Relaxed structures: P4/nmm ZrS(001) on P63mc AlN(10-10)

6 cells of ZrS(001) on 5 of AlN(10-10), with [110] along [0001]; the film is strained by +1.8% and −2.1% in the plane and +0.5% along its normal. The learned potential PET-MAD placed the film on the substrate, for up to three pairs of terminations. DFT then relaxed up to 6 Å on each side of the interface, with the rest of the substrate held and the rest of the film rigid, and the same atoms of each slab alone.

The interface (70 Al, 70 N, 36 S and 36 Zr atoms), relaxed in r2SCAN+rVV10:
212
Lattice="0 4.9718 0 -15.5079 0 0 0 0 48" pbc="T T F"
N -12.408 3.088 7.009
N -9.306 3.088 7.009
N -6.205 3.088 7.009
N -3.103 3.088 7.009
N -0.002 3.088 7.009
Al -12.409 4.838 7.205
Al -9.308 4.838 7.205
Al -6.206 4.838 7.205
Al -3.104 4.838 7.205
Al -0.003 4.838 7.205
N -13.96 0.605 7.838
N -10.858 0.605 7.838
N -7.757 0.605 7.838
N -4.655 0.605 7.838
N -1.553 0.605 7.838
Al -13.958 2.504 7.775
Al -10.856 2.504 7.775
Al -7.755 2.504 7.775
Al -4.653 2.504 7.775
Al -1.552 2.504 7.775
N -13.958 3.065 9.648
N -10.857 3.065 9.648
N -7.755 3.065 9.648
N -4.654 3.065 9.648
N -1.552 3.065 9.648
Al -13.958 4.949 9.684
Al -10.857 4.949 9.684
Al -7.755 4.949 9.684
Al -4.654 4.949 9.684
Al -1.552 4.949 9.684
N -12.408 0.586 10.535
N -9.306 0.586 10.535
N -6.205 0.586 10.535
N -3.103 0.586 10.535
N -0.002 0.586 10.535
Al -12.407 2.49 10.531
Al -9.306 2.49 10.531
Al -6.204 2.49 10.531
Al -3.103 2.49 10.531
Al -0.001 2.49 10.531
N -12.406 3.066 12.329
N -9.305 3.066 12.329
N -6.203 3.066 12.329
N -3.102 3.066 12.329
N 0 3.066 12.329
Al -12.406 4.963 12.329
Al -9.305 4.963 12.329
Al -6.203 4.963 12.329
Al -3.102 4.963 12.329
Al 0 4.963 12.329
N -13.957 0.58 13.224
N -10.855 0.58 13.224
N -7.754 0.58 13.224
N -4.652 0.58 13.224
N -1.551 0.58 13.224
Al -13.957 2.478 13.224
Al -10.855 2.478 13.224
Al -7.754 2.478 13.224
Al -4.652 2.478 13.224
Al -1.551 2.478 13.224
N -13.957 3.066 15.015
N -10.855 3.066 15.015
N -7.754 3.066 15.015
N -4.652 3.066 15.015
N -1.551 3.066 15.015
Al -13.957 4.963 15.015
Al -10.855 4.963 15.015
Al -7.754 4.963 15.015
Al -4.652 4.963 15.015
Al -1.551 4.963 15.015
N -12.406 0.58 15.91
N -9.305 0.58 15.91
N -6.203 0.58 15.91
N -3.102 0.58 15.91
N 0 0.58 15.91
Al -12.406 2.478 15.91
Al -9.305 2.478 15.91
Al -6.203 2.478 15.91
Al -3.102 2.478 15.91
Al 0 2.478 15.91
N -12.406 3.066 17.701
N -9.305 3.066 17.701
N -6.203 3.066 17.701
N -3.102 3.066 17.701
N 0 3.066 17.701
Al -12.406 4.963 17.701
Al -9.305 4.963 17.701
Al -6.203 4.963 17.701
Al -3.102 4.963 17.701
Al 0 4.963 17.701
N -13.957 0.58 18.597
N -10.855 0.58 18.597
N -7.754 0.58 18.597
N -4.652 0.58 18.597
N -1.551 0.58 18.597
Al -13.957 2.478 18.597
Al -10.855 2.478 18.597
Al -7.754 2.478 18.597
Al -4.652 2.478 18.597
Al -1.551 2.478 18.597
N -13.982 3.068 20.388
N -10.852 3.071 20.368
N -7.763 3.074 20.375
N -4.635 3.063 20.411
N -1.55 3.059 20.421
Al -13.992 4.965 20.386
Al -10.838 4.962 20.362
Al -7.768 4.966 20.372
Al -4.62 4.968 20.399
Al -1.546 4.969 20.442
N -12.402 0.594 21.165
N -6.208 0.588 21.2
Al -12.415 2.473 21.231
N -9.305 0.586 21.29
Al -15.503 2.472 21.335
Al -9.31 2.478 21.252
Al -6.22 2.472 21.252
Al -3.091 2.471 21.335
N -3.091 0.57 21.375
N 0 0.57 21.366
Al -12.399 4.958 22.896
N -12.39 3.09 23.001
N -9.34 3.108 23.03
N -6.258 3.087 23.041
Al -6.199 4.966 22.955
Al -9.317 0.025 23.118
N -15.498 3.059 23.148
N -3.108 3.058 23.208
Al -15.454 4.968 23.242
Al -3.118 0.004 23.259
Al -10.866 2.473 23.841
N -13.79 0.586 23.906
N -10.924 0.619 23.883
N -7.698 0.618 23.889
N -4.771 0.593 23.913
Al -4.744 2.402 23.857
Al -1.516 2.407 23.992
Al -13.897 2.471 24.027
Al -7.837 2.537 23.989
N -1.533 0.566 24.161
Zr -12.212 0.46 25.69
Zr -6.822 0.395 25.816
S -11.332 2.925 26.253
S -6.084 2.883 26.343
S -1.135 2.936 26.348
Zr -1.538 0.44 26.628
S -9.263 0.389 26.674
S -4.106 0.416 26.683
S -14.443 0.356 26.762
Zr -8.623 2.873 26.905
Zr -13.878 2.838 26.996
Zr -3.64 2.913 27.154
Zr -11.556 2.866 28.991
Zr -6.339 2.866 29.017
Zr -1.232 2.875 29.007
Zr -8.683 0.382 29.126
Zr -13.809 0.383 29.169
Zr -3.64 0.386 29.193
S -1.027 0.39 29.486
S -8.912 2.867 29.565
S -14.085 2.869 29.674
S -3.738 2.869 29.721
S -11.293 0.381 29.756
S -6.21 0.382 29.815
S -14.035 0.384 31.948
S -8.866 0.384 31.948
S -3.696 0.384 31.948
S -11.45 2.87 31.948
S -6.281 2.87 31.948
S -1.112 2.87 31.948
Zr -11.45 0.384 32.586
Zr -6.281 0.384 32.586
Zr -1.111 0.384 32.586
Zr -14.035 2.87 32.586
Zr -8.865 2.87 32.586
Zr -3.696 2.87 32.586
Zr -14.036 0.383 34.644
Zr -8.867 0.383 34.644
Zr -3.697 0.383 34.644
Zr -11.451 2.869 34.644
Zr -6.282 2.869 34.644
Zr -1.113 2.869 34.644
S -11.451 0.382 35.282
S -6.282 0.382 35.282
S -1.113 0.382 35.282
S -14.036 2.868 35.282
S -8.867 2.868 35.282
S -3.697 2.868 35.282
S -14.035 0.374 37.605
S -8.866 0.374 37.605
S -3.696 0.374 37.605
S -11.45 2.86 37.605
S -6.281 2.86 37.605
S -1.112 2.86 37.605
Zr -11.451 0.374 38.326
Zr -6.282 0.374 38.326
Zr -1.113 0.374 38.326
Zr -14.036 2.86 38.326
Zr -8.866 2.86 38.326
Zr -3.697 2.86 38.326
Zr -14.045 0.375 40.263
Zr -8.875 0.375 40.263
Zr -3.706 0.375 40.263
Zr -11.46 2.861 40.263
Zr -6.291 2.861 40.263
Zr -1.121 2.861 40.263
S -11.461 0.373 40.997
S -6.292 0.373 40.997
S -1.122 0.373 40.997
S -14.046 2.859 40.997
S -8.876 2.859 40.997
S -3.707 2.859 40.997

The strained slab of P4/nmm ZrS(001) alone (36 S and 36 Zr atoms), relaxed in r2SCAN+rVV10:
72
Lattice="0 4.9718 0 -15.5079 0 0 0 0 28" pbc="T T F"
S -14.053 0.39 6.744
S -8.884 0.39 6.744
S -3.715 0.39 6.744
S -11.468 2.876 6.744
S -6.299 2.876 6.744
S -1.13 2.876 6.744
Zr -11.469 0.39 7.465
Zr -6.3 0.39 7.465
Zr -1.131 0.39 7.465
Zr -14.054 2.876 7.465
Zr -8.884 2.876 7.465
Zr -3.715 2.876 7.465
Zr -14.051 0.39 9.47
Zr -8.882 0.39 9.47
Zr -3.712 0.39 9.47
Zr -11.466 2.876 9.47
Zr -6.297 2.876 9.47
Zr -1.128 2.876 9.47
S -11.466 0.39 10.078
S -6.297 0.39 10.078
S -1.128 0.39 10.078
S -14.051 2.876 10.078
S -8.882 2.876 10.078
S -3.712 2.876 10.078
S -14.051 0.389 12.335
S -8.882 0.389 12.335
S -3.713 0.389 12.335
S -11.467 2.875 12.335
S -6.297 2.875 12.335
S -1.128 2.875 12.335
Zr -11.466 0.39 12.973
Zr -6.297 0.39 12.973
Zr -1.128 0.39 12.973
Zr -14.051 2.876 12.973
Zr -8.882 2.876 12.973
Zr -3.712 2.876 12.973
Zr -14.052 0.389 15.031
Zr -8.883 0.389 15.031
Zr -3.713 0.389 15.031
Zr -11.467 2.875 15.031
Zr -6.298 2.875 15.031
Zr -1.129 2.875 15.031
S -11.468 0.388 15.669
S -6.298 0.388 15.669
S -1.129 0.388 15.669
S -14.052 2.874 15.669
S -8.883 2.874 15.669
S -3.714 2.874 15.669
S -14.051 0.38 17.991
S -8.882 0.38 17.991
S -3.713 0.38 17.991
S -11.466 2.866 17.991
S -6.297 2.866 17.991
S -1.128 2.866 17.991
Zr -11.467 0.38 18.713
Zr -6.298 0.38 18.713
Zr -1.129 0.38 18.713
Zr -14.052 2.866 18.713
Zr -8.883 2.866 18.713
Zr -3.713 2.866 18.713
Zr -14.061 0.381 20.649
Zr -8.892 0.381 20.649
Zr -3.722 0.381 20.649
Zr -11.476 2.867 20.649
Zr -6.307 2.867 20.649
Zr -1.138 2.867 20.649
S -11.477 0.379 21.384
S -6.308 0.379 21.384
S -1.139 0.379 21.384
S -14.062 2.865 21.384
S -8.893 2.865 21.384
S -3.723 2.865 21.384
